Relaxed structures: Im-3m W(110) on Pm-3m NiAl(110)

3 cells of W(110) on 2 of NiAl(110), with [1-1-1] along [001]; the film is strained by +4.5% and +4.5% in the plane and −3.2% along its normal. The learned potential PET-MAD placed the film on the substrate, for up to three pairs of terminations. DFT then relaxed up to 6 Å on each side of the interface, with the rest of the substrate held and the rest of the film rigid, and the same atoms of each slab alone.

The interface (Al12Ni12W18), relaxed in r2SCAN+rVV10:
42
Lattice="2.8572 0 0 0 8.0815 0 0 0 38.4" pbc="T T F"
Al 1.428 0.004 7.679
Al 1.428 4.044 7.679
Ni 0 2.023 7.817
Ni 0 6.063 7.817
Al 1.428 2.02 9.74
Al 1.428 6.061 9.74
Ni 2.856 0 9.794
Ni 2.856 4.04 9.794
Al 1.428 0 11.771
Ni 0 2.02 11.762
Al 1.428 4.041 11.771
Ni 0 6.061 11.762
Ni 0.004 0.011 13.789
Al 1.429 2.023 13.786
Ni 2.854 4.035 13.789
Al 1.429 6.064 13.793
Al 1.45 0.003 15.812
Ni 0.001 2.027 15.814
Al 1.408 4.051 15.812
Ni 0 6.067 15.827
Al 1.429 2.029 17.803
Al 1.429 6.07 17.827
Ni 0.061 0.055 17.852
Ni 2.798 4.004 17.852
W 0.001 2.031 20.068
W 1.02 4.682 20.082
W 1.839 7.461 20.082
W 0.951 0.684 22.215
W 1.909 3.379 22.215
W 0.001 6.072 22.209
W 0.001 2.031 24.373
W 0.95 4.725 24.364
W 1.91 7.419 24.364
W 0.954 0.685 26.522
W 1.906 3.379 26.522
W 0.001 6.072 26.522
W 0.003 2.03 28.694
W 0.955 4.724 28.694
W 1.908 7.418 28.694
W 0.953 0.68 30.756
W 1.906 3.374 30.756
W 0.001 6.068 30.756

The strained slab of Im-3m W(110) alone (W18), relaxed in r2SCAN+rVV10:
18
Lattice="2.8572 0 0 0 8.0815 0 0 0 24" pbc="T T F"
W 0.002 2.032 6.698
W 0.955 4.726 6.698
W 1.907 7.42 6.698
W 0.953 0.685 8.753
W 1.906 3.379 8.753
W 0.001 6.073 8.753
W 0.001 2.032 10.931
W 0.953 4.726 10.931
W 1.906 7.42 10.931
W 0.953 0.686 13.081
W 1.906 3.38 13.081
W 0.001 6.073 13.081
W 0.003 2.031 15.252
W 0.955 4.725 15.252
W 1.908 7.419 15.252
W 0.953 0.681 17.314
W 1.905 3.375 17.314
W 0.001 6.069 17.314
